Relaxed structures: amorphous Co56Fe29B15

A learned potential made each cell by melting and quenching, and DFT then relaxed it at 0 K.

A cell of the glass, with its volume free (B15Co55Fe29), relaxed in r2SCAN:
99
Lattice="10.0817 0 0 0 10.0817 0 0 0 10.0817" pbc="T T T"
Fe 7.828 2.994 0.329
Fe 5.445 8.817 0.28
Co 9.453 4.855 0.508
Co 3.967 0.563 0.621
Fe 1.752 3.964 0.598
Co 9.557 0.384 0.723
Co 1.499 8.858 0.657
Co 1.793 1.464 0.869
Co 4.212 4.5 0.941
Co 7.694 9.071 1.112
Co 6.735 5.005 1.238
Co 3.154 6.703 1.26
Fe 5.448 2.506 1.458
B 3.338 2.738 1.592
Co 8.387 6.75 1.697
Co 9.864 2.423 1.891
Co 0.767 6.398 1.909
Co 7.586 1.343 2.003
Co 5.815 7.217 2.059
Co 3.551 8.859 2.139
B 0.666 4.276 2.295
Co 9.826 8.488 2.285
Fe 5.805 0.016 2.36
B 7.023 3.423 2.573
Fe 8.748 4.622 2.815
Fe 1.26 0.091 2.936
Fe 2.786 4.854 2.872
B 9.016 0.324 3.006
Fe 3.699 1.142 3.04
Co 1.865 2.643 3.086
B 7.185 5.943 3.092
Fe 5.222 4.759 3.177
Fe 7.544 8.375 3.351
Co 3.957 6.907 3.523
Co 5.89 2.252 3.832
Co 8.316 2.493 3.809
B 0.113 3.372 3.807
Co 0.762 5.295 4.047
Co 1.217 7.636 4.133
Co 5.297 8.822 4.156
Fe 8.883 6.559 4.436
Co 2.98 9.089 4.529
Co 7.348 0.373 4.563
Co 3.736 3.229 4.587
Co 9.456 9.09 4.593
Fe 0.029 1.417 4.717
Co 7.027 4.358 4.723
Fe 6.261 6.665 4.701
Co 2.357 1.211 5.158
Co 2.806 5.741 5.179
Fe 4.716 0.866 5.344
Co 9.282 4.057 5.46
Co 1.556 3.537 5.568
Co 4.927 5.098 5.736
Co 4.371 7.485 5.904
Fe 7.705 2.291 6.093
B 2.26 7.65 6.076
Fe 7.24 8.339 6.084
B 5.36 9.212 6.154
Co 1.118 9.604 6.159
Co 5.392 2.841 6.3
Fe 0.834 6.001 6.354
Co 8.808 0.169 6.536
B 3.295 4.164 6.503
Co 8.095 5.806 6.56
Fe 9.518 7.944 6.84
B 6.697 4.299 6.887
Fe 3.344 9.324 7.019
Co 6.506 0.49 7.123
B 0.258 4.149 7.134
Fe 0.528 1.963 7.164
Co 3.121 2.189 7.168
Fe 5.949 6.393 7.39
Co 3.281 6.363 7.683
Co 8.616 3.58 7.848
Co 1.979 4.214 8.096
Fe 4.662 4.411 8.149
B 7.989 7.138 8.072
Co 1.431 7.997 8.062
Co 5.498 8.493 8.066
Co 4.621 0.725 8.374
Co 6.346 2.694 8.41
Fe 9.722 5.731 8.412
Co 8.327 1.382 8.523
Fe 0.021 9.885 8.552
Co 7.788 9.123 8.653
Fe 2.248 0.399 8.836
B 1.899 2.425 8.916
Fe 7.214 5.041 8.908
Co 3.382 8.359 9.398
Co 0.038 2.576 9.527
B 3.118 5.195 9.49
Co 3.752 2.661 9.565
Co 1.509 6.336 9.689
Fe 4.93 6.382 9.764
Fe 9.537 7.779 9.84
B 5.744 3.893 9.916
Co 7.114 7.102 9.872
Co 6.522 0.805 9.963

A cell of the glass, with its volume free (B15Co57Fe29), relaxed in r2SCAN:
101
Lattice="10.1659 0 0 0 10.1659 0 0 0 10.1659" pbc="T T T"
B 0.648 1.557 0.026
Co 2.586 5.695 0.147
Fe 6.012 4.024 0.176
Co 10.057 5.347 0.31
Fe 6.326 10.006 0.276
Co 5.132 1.765 0.5
Co 9.745 8.448 0.452
Fe 3.58 3.39 0.847
Co 7.474 1.938 0.975
B 6.655 6.036 0.954
Co 9.801 2.98 1.078
Fe 3.893 9.909 1.183
Fe 5.632 7.877 1.446
Co 7.865 4.435 1.569
Fe 3.11 7.548 1.555
Co 9.861 0.733 1.71
Co 1.564 4.295 1.698
Co 0.816 6.959 1.72
Co 1.91 1.802 1.84
Co 4.564 5.368 1.763
Co 8.347 6.955 1.805
Co 1.563 9.483 1.782
Fe 7.916 9.56 1.892
B 4.134 1.774 2.287
Co 5.705 0.398 2.627
Co 5.869 3.1 2.554
Fe 9.697 5.1 2.888
B 4.363 8.873 2.935
Co 8.367 2.413 3.039
Fe 6.574 5.939 3.064
Fe 9.676 8.531 3.159
Co 2.193 5.734 3.264
Fe 3.208 3.348 3.394
Co 3.203 0.319 3.468
B 9.03 0.488 3.496
Co 0.567 2.897 3.485
Co 6.794 8.318 3.542
B 7.506 4.219 3.647
Co 4.391 7.017 3.582
B 0.492 6.808 3.837
Co 2.133 8.1 3.75
Co 0.85 0.157 4
Fe 5.084 4.529 4.442
Co 8.533 6.626 4.398
Co 7.272 0.363 4.477
Co 4.821 1.861 4.489
B 1.691 4.138 4.683
Co 5.005 9.399 4.843
Fe 7.014 2.626 4.955
Co 9.1 4.135 5
Co 9.463 1.75 5.126
Co 2.045 1.884 5.061
B 9.219 9.841 5.071
Co 3.134 5.663 5.268
Fe 5.913 7.097 5.343
B 3.779 7.675 5.41
Co 0.71 5.717 5.546
Fe 0.134 8.14 5.581
Co 2.501 9.376 5.621
Fe 7.007 5.044 5.734
Co 7.729 8.615 5.935
Fe 3.316 3.547 6.222
Fe 3.766 0.949 6.457
Fe 0.637 3.305 6.479
Fe 0.654 0.328 6.596
Co 6.06 0.82 6.568
Co 5.53 3.188 6.705
Co 8.72 6.305 6.749
Fe 8.416 0.683 6.903
Co 2.504 7.323 6.902
Co 8.172 3.136 6.995
Co 4.74 5.778 6.966
Co 4.779 8.545 7.094
B 0.518 6.811 7.332
B 0.982 8.55 7.456
Co 2.072 5.116 7.641
Fe 6.758 7.059 7.741
Co 1.994 1.874 7.823
Co 2.647 9.542 8.012
Co 6.642 4.639 8.097
Co 9.904 4.89 8.09
Co 9.192 8.273 8.143
Fe 6.988 9.474 8.111
Co 9.8 2.094 8.375
Co 4.308 2.318 8.466
B 3.36 6.484 8.503
Fe 6.79 1.906 8.72
Fe 4.732 0.104 8.762
Fe 4.044 4.497 8.827
Co 0.674 10.011 9.123
Co 1.368 7.416 9.195
B 5.675 8.346 9.174
Fe 1.414 3.527 9.442
Co 8.39 3.538 9.466
Co 3.795 8.082 9.529
Co 8.012 5.851 9.571
Co 5.348 6.314 9.596
Fe 8.634 0.352 9.694
Fe 2.706 1.128 9.905
Co 7.507 8.032 9.997
B 2.232 9.089 10.121

A cell of the glass, with its volume free (B15Co55Fe29), relaxed in r2SCAN:
99
Lattice="10.0956 0 0 0 10.0956 0 0 0 10.0956" pbc="T T T"
Fe 1.286 0.364 0.25
Co 10.003 4.617 0.338
Fe 5.972 4.475 0.429
Co 3.621 3.656 0.603
Co 1.53 2.855 0.935
Fe 8.808 6.9 1.046
Fe 1.978 5.503 1.085
Co 7.236 1.243 1.322
Co 4.64 7.612 1.311
Co 9.166 9.665 1.275
Fe 3.436 1.386 1.418
Fe 9.379 2.171 1.366
Co 7.083 8.572 1.525
Co 5.308 10.05 1.611
Fe 0.804 8.141 1.696
Co 8.236 4.491 1.838
Co 5.488 2.728 1.899
Co 2.849 9.337 1.928
Fe 4.414 5.202 2.241
Co 6.666 6.353 2.229
Co 1.121 1.029 2.539
B 6.418 4.434 2.775
Co 0.221 6.025 2.794
Co 2.799 7.057 2.799
Fe 2.81 3.271 2.899
Co 0.342 3.616 3.02
B 1.995 5.196 3.19
Co 8.918 8.004 3.206
Co 7.653 0.107 3.331
Fe 7.641 2.767 3.296
B 9.771 9.93 3.285
B 4.872 6.989 3.356
Co 5.5 1.098 3.591
B 9.307 1.524 3.565
Fe 4.387 8.975 3.633
Co 3.057 0.935 4.007
Co 8.305 5.527 4.023
Co 6.753 7.98 4.018
Co 1.355 8.933 3.985
Co 5.155 3.358 4.082
Co 3.494 5.146 4.437
Co 5.85 5.623 4.448
Co 0.745 1.168 4.952
Co 9.366 3.154 5.033
Fe 1.004 5.026 5.059
Co 2.695 3.114 5.241
Fe 2.48 7.131 5.246
Co 9.913 7.104 5.191
Fe 8.961 9.598 5.206
Co 7.222 1.736 5.362
Co 5.934 9.9 5.492
Co 7.177 4.037 5.711
Co 5.13 7.698 5.682
Co 4.607 1.767 5.755
Co 3.516 9.414 5.869
B 4.318 6.021 5.988
B 7.236 8.509 5.977
B 9.126 1.414 6.062
Co 7.279 6.493 6.089
Co 4.948 4.09 6.301
Fe 1.118 8.814 6.371
Co 2.364 1.179 6.601
Fe 9.188 5.17 6.595
Fe 0.896 3.18 6.892
Fe 2.838 5.074 6.976
Fe 8.929 8.003 7.173
Fe 7.687 0.214 7.256
B 3.231 2.943 7.252
Co 0.155 0.586 7.502
Fe 8.563 2.804 7.455
Co 6.273 2.34 7.622
Fe 3.406 7.619 7.584
Co 4.632 0.563 7.712
Co 5.268 6.126 7.742
Fe 1.134 6.546 7.733
Fe 5.978 8.475 7.82
B 7.355 6.815 8.038
Co 7.075 4.724 8.111
Fe 2.319 9.632 8.255
B 10.042 4.435 8.378
Co 4.552 3.776 8.555
Co 1.976 4.167 8.942
Co 9.056 6.184 8.861
Co 2.779 1.851 8.992
Fe 0.226 2.459 9.169
Fe 0.185 8.522 9.202
Co 6.55 0.337 9.326
B 4.636 7.64 9.299
Co 7.977 8.516 9.324
Co 8.864 0.674 9.399
Fe 3.751 5.789 9.553
Co 5.111 1.943 9.832
Co 7.693 2.898 9.78
Co 6.507 6.687 9.849
Co 4.027 9.644 9.789
B 7.938 5.017 10.013
Fe 2.427 7.788 10.01
B 5.858 8.663 10.019
B 0.602 6.643 10.088

A cell of the glass, with its volume free (B15Co57Fe29), relaxed in r2SCAN:
101
Lattice="10.1711 0 0 0 10.1711 0 0 0 10.1711" pbc="T T T"
Co 8.942 3.875 0.014
Fe 0.652 5.511 0.013
Co 2.756 1.74 0.13
Co 4.763 3.285 0.143
Co 8.982 8.651 0.286
Co 5.712 5.86 0.387
Co 5.058 0.707 0.478
Fe 6.854 2.232 0.611
Co 3.121 6.483 0.642
Fe 0.854 10.166 0.84
Co 9.008 1.307 0.978
B 7.379 4.715 0.999
B 2.419 8.473 0.969
Co 0.741 7.484 1.296
Co 4.914 8.215 1.3
Co 0.732 3.244 1.36
Co 7.568 7.035 1.38
B 2.82 3.365 1.496
Fe 7.108 9.689 1.697
Co 9.312 5.597 1.859
Co 3.065 10.116 1.868
B 6.002 3.574 2.013
Fe 4.228 4.833 2.011
B 2.25 1.807 2.148
Co 4.334 2.169 2.262
Co 8.347 3.319 2.327
Fe 1.777 5.236 2.259
Co 6.595 5.36 2.734
Co 9.118 8.131 2.667
Fe 2.951 7.581 2.763
B 4.94 6.612 2.938
Co 5.058 10.051 2.989
Fe 0.37 1.762 3.074
Co 6.724 1.839 3.131
Co 1.146 9.195 3.102
Co 8.88 0.151 3.304
Co 6.593 7.824 3.275
Co 10.132 4.121 3.534
Fe 2.753 3.494 3.717
Co 0.688 6.72 3.754
B 3.276 9.406 3.786
Co 2.75 1.133 4.022
Co 5.233 3.727 4.021
Co 8.452 6.302 4.149
B 4.817 1.658 4.195
Co 3.364 5.853 4.292
Co 4.624 8.048 4.494
Fe 6.786 9.953 4.477
Co 7.564 4.075 4.579
B 1.462 5.024 4.559
Co 8.884 2.195 4.846
Co 5.856 6.028 4.943
Fe 0.552 0.349 4.971
Co 9.64 8.335 4.966
Co 2.226 8.476 5.213
Co 1.196 2.726 5.358
B 4.214 4.487 5.546
Co 4.428 0.025 5.58
Fe 6.414 2.072 5.559
Co 7.384 7.907 5.624
Fe 9.845 4.713 5.702
Co 3.911 2.503 5.913
B 7.676 5.596 5.975
Fe 8.608 0.077 6.063
Fe 2.354 4.525 6.34
Fe 1.277 6.658 6.276
Co 2.315 0.693 6.393
Fe 5.972 4.276 6.6
Fe 4.063 6.349 6.641
Co 5.362 8.326 6.693
B 8.003 1.927 6.856
Co 9.158 6.668 6.909
Fe 0.458 9.1 6.948
Co 6.573 0.183 6.994
Co 10.099 1.68 7.079
Fe 8.253 4.032 7.353
Fe 2.898 8.62 7.489
Co 6.724 6.48 7.565
Co 2.039 2.713 7.771
Co 4.09 3.915 7.973
Co 0.364 4.637 8.02
Fe 8.073 8.543 7.96
Fe 3.919 1.255 8.126
Fe 6.109 2.148 8.188
B 5.228 5.519 8.35
Co 2.398 6.068 8.389
Fe 1.616 0.373 8.592
Fe 5.299 9.526 8.726
Co 8.403 2.129 8.808
Fe 0.348 7.592 8.765
Co 9.561 0.056 8.871
Co 4.482 7.304 8.956
Fe 6.698 4.263 9.145
Fe 8.436 6.13 9.338
Co 0.465 2.361 9.429
B 2.329 7.751 9.515
Co 7.308 0.203 9.564
B 4.059 5.195 9.588
Co 6.697 7.961 9.721
Co 3.268 9.518 9.742
Co 2.421 4.074 9.819
